Relaxed structures: F-43m AlP(110) on Fm-3m K2Pt(110)

2 cells of AlP(110) on 1 of K2Pt(110), with [001] along [1-10]; the film is strained by −3.0% and −3.0% in the plane and +2.0% along its normal. The learned potential PET-MAD placed the film on the substrate, for up to three pairs of terminations. DFT then relaxed up to 6 Å on each side of the interface, with the rest of the substrate held and the rest of the film rigid, and the same atoms of each slab alone.

The interface (20 Al, 18 K, 20 P and 9 Pt atoms), relaxed in r2SCAN+rVV10:
67
Lattice="5.2999 0 0 0 7.4952 0 0 0 56" pbc="T T F"
K 2.652 1.771 7.271
K 2.651 5.721 7.276
Pt 5.294 7.491 7.429
Pt 2.645 3.746 9.851
K 5.298 1.88 9.951
K 0.001 5.613 9.955
Pt 0 0 12.563
K 2.65 1.874 12.563
K 2.65 5.621 12.563
K 0 1.874 15.213
Pt 2.65 3.748 15.213
K 0 5.621 15.213
Pt 0 0 17.863
K 2.65 1.874 17.863
K 2.65 5.621 17.863
K 0 1.874 20.513
Pt 2.65 3.748 20.513
K 0 5.621 20.513
Pt 0 0 23.163
K 2.65 1.874 23.163
K 2.65 5.621 23.163
K 0.003 1.877 25.809
Pt 2.644 3.744 25.756
K 0.002 5.632 25.819
K 2.598 1.878 28.401
K 2.585 5.556 28.416
Pt 0.054 7.47 29.113
P 3.962 3.719 30.59
P 3.441 7.468 30.781
Al 5.03 1.657 30.978
Al 5.027 5.784 30.978
Al 2.653 3.719 32.617
P 1.21 1.867 32.783
P 1.21 5.571 32.782
Al 2.546 7.466 32.91
P 3.796 3.718 34.715
Al 5.225 1.889 34.766
Al 5.226 5.547 34.766
P 3.901 7.466 34.804
P 1.208 1.844 36.739
Al 2.575 3.717 36.739
P 1.208 5.592 36.739
Al 2.575 7.465 36.739
Al 5.225 1.844 38.709
P 3.858 3.718 38.709
Al 5.225 5.591 38.709
P 3.858 7.466 38.709
P 1.208 1.844 40.679
Al 2.575 3.717 40.679
P 1.208 5.592 40.679
Al 2.575 7.465 40.679
Al 5.225 1.844 42.65
P 3.858 3.718 42.649
Al 5.225 5.591 42.65
P 3.858 7.466 42.649
P 1.181 1.846 44.639
Al 2.555 3.72 44.589
P 1.181 5.593 44.639
Al 2.555 7.467 44.589
P 3.856 3.717 46.553
P 3.856 7.465 46.553
Al 5.23 1.843 46.672
Al 5.23 5.591 46.672
Al 2.161 3.719 48.124
Al 2.161 7.467 48.124
P 1.033 1.844 48.761
P 1.033 5.592 48.761

The strained slab of F-43m AlP(110) alone (20 Al and 20 P atoms), relaxed in r2SCAN+rVV10:
40
Lattice="5.2999 0 0 0 7.4952 0 0 0 32" pbc="T T F"
P 3.666 3.712 6.904
P 3.666 7.459 6.904
Al 4.81 1.838 7.538
Al 4.81 5.586 7.538
Al 2.574 3.711 8.999
Al 2.574 7.459 8.999
P 1.192 1.837 9.126
P 1.192 5.585 9.126
P 3.809 3.711 11.043
P 3.809 7.459 11.043
Al 5.193 1.837 11.096
Al 5.193 5.585 11.096
P 1.191 1.837 13.045
Al 2.558 3.71 13.046
P 1.191 5.585 13.045
Al 2.558 7.458 13.046
Al 5.208 1.837 15.016
P 3.841 3.711 15.015
Al 5.208 5.584 15.016
P 3.841 7.458 15.015
P 1.191 1.837 16.985
Al 2.558 3.71 16.986
P 1.191 5.585 16.985
Al 2.558 7.458 16.986
Al 5.208 1.837 18.956
P 3.841 3.711 18.956
Al 5.208 5.584 18.956
P 3.841 7.458 18.956
P 1.163 1.839 20.946
Al 2.538 3.712 20.895
P 1.163 5.586 20.946
Al 2.538 7.46 20.895
P 3.839 3.71 22.859
P 3.839 7.458 22.859
Al 5.213 1.836 22.979
Al 5.213 5.584 22.979
Al 2.143 3.712 24.43
Al 2.143 7.46 24.43
P 1.016 1.837 25.067
P 1.016 5.584 25.067
